Relaxed structures: Pm-3m CoGa(110) on Fm-3m Cu(110)

3 cells of CoGa(110) on 4 of Cu(110), with [1-11] along [1-10]; the film is strained by +2.8% and +2.8% in the plane and −1.9% along its normal. The learned potential PET-MAD placed the film on the substrate, for up to three pairs of terminations. DFT then relaxed up to 6 Å on each side of the interface, with the rest of the substrate held and the rest of the film rigid, and the same atoms of each slab alone.

The interface (18 Co, 40 Cu and 18 Ga atoms), relaxed in r2SCAN+rVV10:
76
Lattice="5.0479 0 0 0 7.1388 0 0 0 36" pbc="T T F"
Cu 1.266 1.783 6.518
Cu 3.789 1.783 6.518
Cu 1.266 5.352 6.518
Cu 3.789 5.352 6.518
Cu 0.004 3.568 7.653
Cu 2.528 3.568 7.653
Cu 0.004 7.137 7.653
Cu 2.528 7.137 7.653
Cu 1.267 1.785 8.95
Cu 3.791 1.785 8.95
Cu 1.267 5.354 8.95
Cu 3.791 5.354 8.95
Cu 0.001 0 10.185
Cu 2.525 0 10.185
Cu 0.001 3.569 10.185
Cu 2.525 3.569 10.185
Cu 1.262 1.785 11.423
Cu 3.786 1.785 11.423
Cu 1.262 5.354 11.423
Cu 3.786 5.354 11.423
Cu 0 3.571 12.683
Cu 2.517 3.577 12.684
Cu 2.524 7.13 12.684
Cu 5.042 7.137 12.683
Cu 1.26 1.778 13.937
Cu 3.775 1.79 13.937
Cu 1.25 5.356 13.962
Cu 3.783 5.351 13.962
Cu 2.495 3.596 15.204
Cu 5.024 3.591 15.197
Cu 0.003 7.115 15.197
Cu 2.532 7.11 15.204
Cu 1.248 1.796 16.391
Cu 3.774 1.771 16.391
Cu 3.773 5.344 16.533
Cu 1.249 5.359 16.532
Cu 2.331 0.117 17.671
Cu 4.892 0.059 17.663
Cu 2.687 3.447 17.672
Cu 0.126 3.507 17.664
Ga 5.029 1.778 19.514
Co 2.506 1.777 19.619
Ga 1.594 4.211 19.622
Ga 3.417 6.479 19.619
Co 4.118 4.135 19.713
Co 0.893 6.556 19.71
Ga 1.687 0.608 21.581
Co 4.204 0.597 21.608
Ga 3.323 2.944 21.583
Co 0.805 2.955 21.61
Co 2.505 5.346 21.629
Ga 5.029 5.346 21.591
Co 2.505 1.776 23.565
Ga 5.028 1.776 23.558
Ga 1.658 4.152 23.555
Co 4.182 4.153 23.558
Co 0.827 6.539 23.558
Ga 3.352 6.539 23.555
Ga 1.664 0.587 25.532
Co 4.187 0.586 25.515
Co 0.822 2.965 25.515
Ga 3.346 2.966 25.532
Co 2.505 5.345 25.515
Ga 5.029 5.346 25.532
Co 2.503 1.775 27.452
Ga 5.028 1.777 27.489
Ga 1.663 4.156 27.489
Co 4.186 4.155 27.452
Co 0.821 6.534 27.452
Ga 3.345 6.536 27.489
Co 4.188 0.585 29.345
Co 0.822 2.965 29.345
Co 2.505 5.344 29.345
Ga 1.663 0.585 29.587
Ga 3.346 2.965 29.587
Ga 5.028 5.345 29.587

The strained slab of Pm-3m CoGa(110) alone (18 Co and 18 Ga atoms), relaxed in r2SCAN+rVV10:
36
Lattice="5.0479 0 0 0 7.1388 0 0 0 24" pbc="T T F"
Ga 5.027 1.773 6.915
Ga 1.661 4.153 6.915
Ga 3.344 6.532 6.915
Co 2.503 1.774 7.177
Co 4.185 4.151 7.178
Co 0.82 6.532 7.177
Ga 1.661 0.583 9.037
Ga 3.343 2.963 9.038
Ga 5.026 5.342 9.037
Co 4.185 0.583 9.066
Co 0.819 2.962 9.066
Co 2.502 5.342 9.066
Co 2.502 1.772 11.018
Ga 5.026 1.773 11.003
Ga 1.661 4.153 11.003
Co 4.185 4.152 11.018
Co 0.82 6.532 11.017
Ga 3.344 6.532 11.003
Ga 1.661 0.583 12.986
Co 4.185 0.582 12.97
Co 0.82 2.962 12.97
Ga 3.344 2.963 12.986
Co 2.502 5.341 12.97
Ga 5.027 5.342 12.986
Co 2.501 1.772 14.907
Ga 5.026 1.773 14.944
Ga 1.661 4.153 14.944
Co 4.184 4.151 14.907
Co 0.819 6.531 14.907
Ga 3.343 6.532 14.944
Co 4.186 0.582 16.8
Co 0.82 2.961 16.8
Co 2.503 5.341 16.8
Ga 1.661 0.582 17.042
Ga 3.344 2.961 17.042
Ga 5.026 5.341 17.042
